Relaxed point defects in PtCs2I6 (Fm-3m)

Each is one defect in a periodic cell, named by the atoms that it adds and removes. Nearby atoms may have rearranged, and its site needn't be the most stable one. Unless it was free, the lattice is the bulk crystal's, which may come from another functional.

One interstitial H atom (Cs12HI36Pt6, charge +1), loosely relaxed in r2SCAN:
55
Lattice="11.5662 -5.7831 5.7831 11.5662 5.7831 -5.7831 5.7831 11.5662 5.7831" pbc="T T T"
I 11.679 5.678 -3.064
Cs 14.509 8.742 -2.758
Cs 14.369 2.8 -2.665
I 8.427 5.726 -0.069
Pt 11.515 -0.023 0.041
I 14.215 -0.006 0.041
I 5.704 3.074 -0.018
I 17.365 3.053 0.048
I 14.653 5.772 0.034
Pt 17.354 5.758 0.039
I 20.055 5.767 0.041
I 17.369 8.458 0.024
I 11.562 8.883 -0.026
I 14.26 11.608 0.004
I 17.459 14.541 -0.001
I 11.486 2.681 0.06
I 5.731 5.786 2.649
I 11.535 -0.013 2.745
I 17.336 5.768 2.737
Cs 8.592 8.58 2.652
I 11.522 11.58 2.668
I 22.999 11.683 2.707
Cs 14.46 8.715 2.825
Cs 8.616 2.876 2.889
Cs 14.415 2.927 2.891
Cs 20.259 2.885 2.898
Cs 20.209 8.675 2.901
Cs 14.426 14.409 2.915
Cs 8.718 -2.847 2.982
I 17.313 -0.016 3.028
I 23.148 5.797 3.049
I 5.788 -0.031 3.12
I 11.436 5.877 3.083
I 17.303 11.55 3.123
I 14.593 0.009 5.746
Pt 17.292 -0.008 5.73
I 17.292 2.695 5.705
I 20.425 5.791 5.727
Pt 23.125 5.803 5.749
I 23.127 8.507 5.732
I 11.856 -3.203 5.812
I 11.55 3.23 5.793
I 8.712 5.773 5.782
Pt 11.401 5.893 5.785
I 14.095 6.072 5.795
I 11.286 8.637 5.771
I 17.319 8.842 5.805
H 9.548 9.883 5.791
Pt 5.916 11.446 5.798
I 8.663 11.476 5.807
I 14.6 11.508 5.817
I 26.397 11.531 5.793
Cs 20.268 8.727 8.549
Cs 14.452 2.908 8.643
I 17.482 5.69 8.875

One interstitial H atom (Cs12HI36Pt6, charge -1), loosely relaxed in r2SCAN:
55
Lattice="11.5662 -5.7831 5.7831 11.5662 5.7831 -5.7831 5.7831 11.5662 5.7831" pbc="T T T"
I 11.551 5.859 -3.117
Cs 14.427 8.697 -2.856
I 11.622 2.652 -0.063
I 2.664 0.09 0.029
I 20.464 0.095 -0.02
I 17.213 3.02 -0.032
I 5.941 3.086 0.026
I 19.925 5.625 0.004
Pt 17.24 5.726 -0.005
Pt 5.92 5.788 0.038
I 8.651 5.807 0.035
I 14.502 5.753 -0.012
I 17.301 8.422 0.026
I 17.352 14.396 -0.01
Pt 17.348 17.303 -0.002
I 11.56 8.86 0.144
I 14.269 11.547 0.097
Pt 11.578 11.561 0.123
I 11.598 -0.103 2.587
I 17.262 5.7 2.695
I 5.903 5.785 2.73
I 23.142 11.504 2.748
Cs 14.589 14.477 2.84
Cs 20.15 14.47 2.802
Cs 8.69 -2.895 2.922
Cs 14.468 -2.861 2.932
Cs 8.738 2.797 2.928
Cs 14.449 2.796 2.898
Cs 20.282 2.901 2.891
Cs 14.455 8.624 2.904
Cs 20.263 8.574 2.886
I 11.592 11.581 2.861
Cs 8.642 8.695 3.013
I 17.385 11.526 2.962
I 5.69 -0.025 3.077
I 17.474 0.015 3.111
I 11.593 5.674 3.129
I 23.146 5.682 3.228
I 17.378 8.811 5.685
I 14.693 11.535 5.711
Pt 17.391 11.522 5.683
I 20.093 11.52 5.684
H 11.567 -4.243 5.79
I 11.57 -1.823 5.823
I 14.802 -0.08 5.834
I 17.431 2.705 5.831
I 11.602 2.984 5.842
I 8.899 5.709 5.817
Pt 11.594 5.69 5.828
I 14.3 5.7 5.84
I 11.572 8.396 5.805
I 23.184 8.479 5.84
I 20.44 5.796 5.896
Cs 14.544 2.853 8.787
I 17.354 5.884 8.894

One interstitial H atom (Cs12HI36Pt6, atomic moments summing to 0.8 μB), loosely relaxed in r2SCAN:
55
Lattice="11.5662 -5.7831 5.7831 11.5662 5.7831 -5.7831 5.7831 11.5662 5.7831" pbc="T T T"
I 11.52 5.709 -3.108
Cs 14.369 2.836 -2.765
Cs 14.466 8.708 -2.808
I 8.819 -0.003 0.014
Pt 11.519 -0.003 0.026
I 14.223 0.003 0.034
I 20.16 0.034 0.001
I 11.506 2.696 0.041
I 5.727 3.09 -0.012
I 8.449 5.754 -0.014
I 14.63 5.773 0.014
Pt 17.332 5.778 0.041
I 17.344 8.487 0.022
I 11.55 8.857 -0.027
I 14.252 11.569 0.005
I 17.264 14.593 -0.005
I 17.335 3.08 0.055
I 20.033 5.779 0.052
I 11.516 -0.011 2.727
I 5.744 5.791 2.686
I 17.308 5.794 2.741
I 11.532 11.571 2.659
I 23.096 11.58 2.697
Cs 8.592 8.629 2.759
Cs 8.614 2.898 2.897
Cs 14.429 2.879 2.899
Cs 20.254 2.852 2.872
Cs 14.459 8.684 2.861
Cs 20.208 8.693 2.902
Cs 14.415 14.477 2.864
Cs 8.704 -2.924 2.974
I 23.142 5.779 3.046
I 5.787 -0.019 3.127
I 17.335 -0.012 3.066
I 11.524 5.81 3.068
I 17.304 11.573 3.11
I 17.323 2.702 5.746
I 20.418 5.781 5.726
Pt 23.12 5.78 5.746
I 23.129 8.478 5.745
I 11.739 -3.212 5.799
I 14.615 0.004 5.757
Pt 17.315 0.001 5.764
I 11.481 3.123 5.781
Pt 11.519 5.813 5.777
I 14.223 5.77 5.778
I 8.816 5.873 5.782
I 11.645 8.517 5.787
I 17.309 8.863 5.796
H 9.945 10.188 5.787
I 8.917 11.5 5.789
Pt 28.76 11.483 5.784
Cs 20.238 8.71 8.578
Cs 14.451 2.904 8.695
I 17.329 5.725 8.894
